Relaxed structures: PbAt2

A second layer was laid on a sheet of PbAt2, in different stackings. The atoms and the in-plane lattice relaxed, and the threefold axis kept the layers from sliding.

A sheet of PbAt2, relaxed in rVV10 (our DFT code):
3
Lattice="4.6447 0 0 -2.3223 4.0224 0 0 0 17.0258" pbc="T T F"
At 2.322 1.341 6.494
Pb 0 2.682 8.513
At 0 0 10.532

A sheet of PbAt2, relaxed in r2SCAN+rVV10+SOC (our DFT code):
3
Lattice="4.5656 0 0 -2.2828 3.9539 0 0 0 17.0258" pbc="T T F"
At 2.283 1.318 6.484
Pb 0 2.636 8.513
At 0 0 10.541

A sheet of PbAt2, relaxed in rev-vdW-DF2 (CP2K):
3
Lattice="4.6792 0 0 -2.3396 4.0523 0 0 0 17.0258" pbc="T T F"
At 2.34 1.351 6.498
Pb 0 2.702 8.513
At 0 0 10.527

A sheet of PbAt2, two layers, parallel, At over Pb, relaxed in rVV10 (our DFT code):
6
Lattice="4.6493 0 0 -2.3246 4.0264 0 0 0 24.0773" pbc="T T F"
At 0 2.684 6.381
Pb 0 0 8.395
At 2.325 1.342 10.415
At 0 0 13.662
Pb 2.325 1.342 15.683
At 0 2.684 17.697

A sheet of PbAt2, two layers, parallel, At over Pb, relaxed in r2SCAN+rVV10+SOC (our DFT code):
6
Lattice="4.5659 0 0 -2.283 3.9542 0 0 0 24.0773" pbc="T T F"
At 0 2.636 6.31
Pb 0 0 8.336
At 2.283 1.318 10.369
At 0 0 13.708
Pb 2.283 1.318 15.741
At 0 2.636 17.767

A sheet of PbAt2, two layers, parallel, At over Pb, relaxed in rev-vdW-DF2 (CP2K):
6
Lattice="4.6833 0 0 -2.3416 4.0558 0 0 0 24.0773" pbc="T T F"
At 0 2.704 6.325
Pb 0 0 8.336
At 2.342 1.352 10.35
At 0 0 13.727
Pb 2.342 1.352 15.741
At 0 2.704 17.753

A sheet of PbAt2, two layers, parallel, At over a deeper At, relaxed in rVV10 (our DFT code):
6
Lattice="4.6564 0 0 -2.3282 4.0326 0 0 0 24.0773" pbc="T T F"
At 0 2.688 6.429
Pb 0 0 8.443
At 2.328 1.344 10.456
At 0 2.688 13.622
Pb 0 0 15.634
At 2.328 1.344 17.648

A sheet of PbAt2, two layers, parallel, At over a deeper At, relaxed in r2SCAN+rVV10+SOC (our DFT code):
6
Lattice="4.5692 0 0 -2.2846 3.957 0 0 0 24.0773" pbc="T T F"
At 0 2.638 6.341
Pb 0 0 8.364
At 2.285 1.319 10.395
At 0 2.638 13.682
Pb 0 0 15.713
At 2.285 1.319 17.736

A sheet of PbAt2, two layers, parallel, At over a deeper At, relaxed in rev-vdW-DF2 (CP2K):
6
Lattice="4.6881 0 0 -2.344 4.06 0 0 0 24.0773" pbc="T T F"
At 0 2.707 6.371
Pb 0 0 8.381
At 2.344 1.353 10.391
At 0 2.707 13.686
Pb 0 0 15.697
At 2.344 1.353 17.706

A sheet of PbAt2, two layers, turned 180°, At over At, relaxed in rVV10 (our DFT code):
6
Lattice="4.6305 0 0 -2.3153 4.0102 0 0 0 24.7773" pbc="T T F"
At 0 2.673 6.33
Pb 0 0 8.355
At 2.315 1.337 10.387
At 2.315 1.337 14.39
Pb 0 0 16.422
At 0 2.673 18.447

A sheet of PbAt2, two layers, turned 180°, At over At, relaxed in r2SCAN+rVV10+SOC (our DFT code):
6
Lattice="4.5542 0 0 -2.2771 3.9441 0 0 0 24.7773" pbc="T T F"
At 0 2.629 6.27
Pb 0 0 8.303
At 2.277 1.315 10.341
At 2.277 1.315 14.436
Pb 0 0 16.475
At 0 2.629 18.507

A sheet of PbAt2, two layers, turned 180°, At over At, relaxed in rev-vdW-DF2 (CP2K):
6
Lattice="4.6707 0 0 -2.3353 4.0449 0 0 0 24.7773" pbc="T T F"
At 0 2.697 6.267
Pb 0 0 8.285
At 2.335 1.348 10.306
At 2.335 1.348 14.471
Pb 0 0 16.492
At 0 2.697 18.511

A sheet of PbAt2, two layers, turned 180°, At over Pb, relaxed in r2SCAN+rVV10 (our DFT code):
6
Lattice="4.6069 0 0 -2.3034 3.9897 0 0 0 24.0773" pbc="T T F"
At 0 2.66 6.422
Pb 0 0 8.395
At 2.303 1.33 10.372
At 0 0 13.705
Pb 0 2.66 15.682
At 2.303 1.33 17.656

A sheet of PbAt2, two layers, turned 180°, At over Pb, relaxed in rVV10 (our DFT code):
6
Lattice="4.6513 0 0 -2.3256 4.0281 0 0 0 24.0773" pbc="T T F"
At 0 2.685 6.405
Pb 0 0 8.423
At 2.326 1.343 10.438
At 0 0 13.639
Pb 0 2.685 15.655
At 2.326 1.343 17.672

A sheet of PbAt2, two layers, turned 180°, At over Pb, relaxed in r2SCAN+rVV10+SOC (our DFT code):
6
Lattice="4.5664 0 0 -2.2832 3.9546 0 0 0 24.0773" pbc="T T F"
At 0 2.636 6.33
Pb 0 0 8.355
At 2.283 1.318 10.388
At 0 0 13.69
Pb 0 2.636 15.722
At 2.283 1.318 17.748

A sheet of PbAt2, two layers, turned 180°, At over Pb, relaxed in rev-vdW-DF2 (CP2K):
6
Lattice="4.6843 0 0 -2.3422 4.0567 0 0 0 24.0773" pbc="T T F"
At 0 2.704 6.35
Pb 0 0 8.364
At 2.342 1.352 10.376
At 0 0 13.702
Pb 0 2.704 15.716
At 2.342 1.352 17.724
